Relaxed structures: I41/amd ZrSiO4(110) on Pmn21 Cu3AsS4(110)

2 cells of ZrSiO4(110) on 1 of Cu3AsS4(110), with [001] along [001]; the film is strained by +4.1% and +2.0% in the plane and −3.5% along its normal. The learned potential PET-MAD placed the film on the substrate, for up to three pairs of terminations. DFT then relaxed up to 6 Å on each side of the interface, with the rest of the substrate held and the rest of the film rigid, and the same atoms of each slab alone.

The interface (10 As, 30 Cu, 64 O, 40 S, 16 Si and 16 Zr atoms), relaxed in r2SCAN+rVV10:
176
Lattice="6.1074 0 0 0 9.7234 0 0 0 56" pbc="T T F"
S 3.785 2.035 7.061
S 0.773 4.373 7.534
Cu 5.856 2.414 7.721
Cu 2.853 3.802 8.022
S 3.757 8.398 8.195
S 0.78 0.653 8.564
As 3.045 0.705 8.663
Cu 5.821 8.487 8.904
As 0.02 4.949 9.524
S 3.888 5.043 9.502
Cu 3.115 7.124 9.936
S 0.856 6.981 9.982
Cu 6.067 1.437 10.563
S 3.796 1.427 10.678
Cu 3.044 3.56 11.04
S 0.765 3.526 11.077
S 3.849 7.721 11.973
Cu 6.103 7.721 11.963
S 0.753 0.115 12.283
Cu 3.01 0.062 12.316
S 3.807 4.242 13.128
Cu 6.064 4.267 13.071
S 0.817 6.306 13.541
As 3.055 6.324 13.521
As 0.002 0.792 14.291
S 3.871 0.81 14.27
Cu 3.01 2.849 14.741
S 0.753 2.874 14.684
S 3.807 7.001 15.529
Cu 6.064 7.054 15.496
S 0.779 9.144 15.867
Cu 3.048 9.139 15.872
S 3.833 3.506 16.759
Cu 6.101 3.51 16.755
S 0.753 5.648 17.098
Cu 3.01 5.596 17.131
S 3.807 0.052 17.943
Cu 6.064 0.077 17.886
As 3.055 2.134 18.336
S 0.817 2.116 18.356
As 0.002 6.326 19.106
S 3.871 6.344 19.085
S 0.753 8.408 19.499
Cu 3.01 8.383 19.556
S 3.807 2.811 20.344
Cu 6.064 2.864 20.311
Cu 3.048 4.95 20.687
S 0.779 4.954 20.682
S 3.833 9.039 21.575
Cu 6.101 9.043 21.57
Cu 3.01 1.406 21.946
S 0.753 1.459 21.913
Cu 6.064 5.611 22.701
S 3.807 5.585 22.758
S 0.817 7.65 23.172
As 3.055 7.667 23.151
As 0.002 2.136 23.921
S 3.871 2.154 23.9
S 0.753 4.218 24.314
Cu 3.01 4.193 24.371
S 3.832 8.39 25.117
Cu 6.087 8.455 25.095
S 0.771 0.808 25.555
Cu 3.056 0.798 25.577
S 3.858 4.86 26.348
Cu 0.017 4.901 26.377
Cu 3.059 6.931 26.686
S 0.82 7.039 26.665
Cu 5.987 1.431 27.589
S 3.725 1.344 27.735
As 3.002 3.453 27.885
S 0.774 3.476 27.974
S 4.014 7.957 28.445
As 0.135 7.778 28.667
S 0.66 0.09 29.267
Cu 2.899 9.627 29.437
Cu 0.024 4.638 29.694
S 3.9 4.191 29.785
Cu 3.476 6.326 29.814
S 1.239 6.426 30.155
O 4.95 7.255 31.403
O 2.163 2.258 31.495
O 5.834 3.722 31.489
O 2.646 8.854 31.465
Si 3.814 8.041 32.248
Si 0.933 2.978 32.273
Zr 0.75 7.945 32.322
Zr 3.913 3.06 32.359
O 5.935 2.064 33.126
O 1.945 4.004 33.117
O 2.776 7.054 33.096
O 4.954 8.921 33.098
O 3.491 1.528 33.73
O 4.321 4.643 33.661
O 0.395 6.399 33.658
O 1.262 9.476 33.723
Si 2.371 0.636 34.54
Zr 2.371 5.526 34.519
Si 5.419 5.513 34.512
Zr 5.436 0.644 34.568
O 0.398 4.631 35.349
O 1.305 1.534 35.392
O 4.338 6.402 35.35
O 3.451 9.47 35.38
O 2.817 3.968 35.945
O 1.926 7.056 35.946
O 4.997 2.203 35.959
O 5.859 8.817 35.958
Zr 0.847 3.082 36.789
Si 3.9 3.081 36.792
Si 0.847 7.942 36.792
Zr 3.901 7.944 36.789
O 2.806 2.202 37.632
O 4.993 3.962 37.631
O 5.86 7.064 37.632
O 1.94 8.824 37.631
O 0.414 1.53 38.201
O 1.28 4.633 38.201
O 3.467 6.392 38.201
O 4.334 9.494 38.201
Si 5.428 0.65 39.042
Zr 2.375 0.652 39.045
Si 2.374 5.511 39.042
Zr 5.429 5.514 39.045
O 4.336 1.525 39.886
O 3.466 4.637 39.886
O 1.283 6.386 39.886
O 0.412 9.498 39.886
O 1.938 2.206 40.453
O 5.862 3.954 40.452
O 4.992 7.068 40.453
O 2.809 8.816 40.452
Si 0.847 3.081 41.298
Zr 3.901 3.082 41.295
Zr 0.847 7.944 41.295
Si 3.9 7.942 41.298
O 5.86 2.202 42.138
O 1.94 3.962 42.137
O 2.806 7.064 42.138
O 4.993 8.824 42.137
O 3.467 1.53 42.707
O 4.334 4.633 42.707
O 0.414 6.392 42.707
O 1.28 9.494 42.707
Si 2.374 0.65 43.548
Si 5.428 5.511 43.548
Zr 5.429 0.652 43.551
Zr 2.375 5.514 43.551
O 1.283 1.523 44.395
O 0.412 4.64 44.395
O 4.337 6.385 44.395
O 3.466 9.501 44.395
O 4.985 2.212 44.948
O 1.932 7.074 44.948
O 2.816 3.953 44.95
O 5.87 8.814 44.95
Zr 0.848 3.083 45.81
Si 3.901 3.082 45.792
Si 0.847 7.944 45.792
Zr 3.902 7.944 45.81
O 2.815 2.177 46.633
O 4.987 3.99 46.63
O 5.869 7.039 46.633
O 1.933 8.851 46.63
O 0.295 1.666 47.26
O 1.398 4.497 47.264
O 3.349 6.528 47.26
O 4.452 9.359 47.264
Zr 2.379 0.65 47.953
Zr 5.432 5.512 47.953
Si 5.43 0.652 48.191
Si 2.377 5.514 48.191
O 0.657 0.075 48.976
O 4.098 1.229 48.977
O 3.711 4.937 48.976
O 1.044 6.091 48.977

The strained slab of I41/amd ZrSiO4(110) alone (64 O, 16 Si and 16 Zr atoms), relaxed in r2SCAN+rVV10:
96
Lattice="6.1074 0 0 0 9.7234 0 0 0 30.72" pbc="T T F"
O 2.175 2.499 6.569
O 5.624 3.679 6.569
O 5.229 7.361 6.569
O 2.571 8.54 6.569
Si 0.846 3.089 7.35
Si 3.9 7.951 7.35
Zr 3.9 3.089 7.573
Zr 0.846 7.951 7.573
O 5.973 2.077 8.273
O 1.825 4.102 8.273
O 2.92 6.938 8.273
O 4.879 8.964 8.273
O 3.461 1.56 8.903
O 4.338 4.619 8.902
O 0.407 6.422 8.903
O 1.284 9.48 8.902
Si 2.373 0.658 9.742
Zr 5.426 0.658 9.723
Zr 2.373 5.52 9.723
Si 5.426 5.52 9.742
O 1.291 1.535 10.581
O 0.4 4.643 10.581
O 4.345 6.397 10.581
O 3.454 9.505 10.581
O 4.989 2.212 11.134
O 2.81 3.964 11.133
O 1.935 7.074 11.134
O 5.863 8.826 11.133
Zr 0.846 3.09 11.979
Si 3.899 3.088 11.982
Si 0.846 7.95 11.982
Zr 3.9 7.951 11.979
O 2.805 2.21 12.822
O 4.992 3.97 12.821
O 5.859 7.071 12.822
O 1.938 8.831 12.821
O 0.413 1.538 13.391
O 1.279 4.64 13.391
O 3.466 6.399 13.391
O 4.333 9.502 13.391
Zr 2.374 0.66 14.235
Si 5.427 0.657 14.232
Si 2.373 5.519 14.232
Zr 5.428 5.522 14.235
O 4.335 1.532 15.076
O 3.465 4.644 15.076
O 1.282 6.394 15.076
O 0.411 9.506 15.076
O 1.937 2.214 15.643
O 5.861 3.962 15.642
O 4.991 7.075 15.643
O 2.808 8.823 15.642
Si 0.846 3.088 16.488
Zr 3.9 3.09 16.485
Zr 0.846 7.951 16.485
Si 3.899 7.95 16.488
O 5.859 2.21 17.328
O 1.938 3.97 17.327
O 2.805 7.071 17.328
O 4.992 8.831 17.327
O 3.466 1.538 17.897
O 4.333 4.64 17.897
O 0.413 6.399 17.897
O 1.279 9.502 17.897
Si 2.373 0.657 18.738
Zr 5.428 0.66 18.741
Zr 2.374 5.522 18.741
Si 5.427 5.519 18.738
O 1.282 1.531 19.585
O 0.411 4.647 19.585
O 4.336 6.392 19.585
O 3.465 9.509 19.585
O 4.984 2.219 20.138
O 2.815 3.96 20.14
O 1.93 7.081 20.138
O 5.869 8.822 20.14
Zr 0.847 3.09 21
Si 3.9 3.09 20.982
Si 0.846 7.951 20.982
Zr 3.901 7.952 21
O 2.814 2.185 21.823
O 4.986 3.997 21.82
O 5.868 7.046 21.823
O 1.932 8.859 21.82
O 0.294 1.674 22.45
O 1.397 4.505 22.454
O 3.348 6.535 22.45
O 4.45 9.367 22.454
Zr 2.377 0.658 23.143
Zr 5.431 5.52 23.143
Si 5.429 0.659 23.381
Si 2.376 5.521 23.381
O 0.656 0.083 24.166
O 4.097 1.237 24.167
O 3.71 4.945 24.166
O 1.043 6.098 24.167
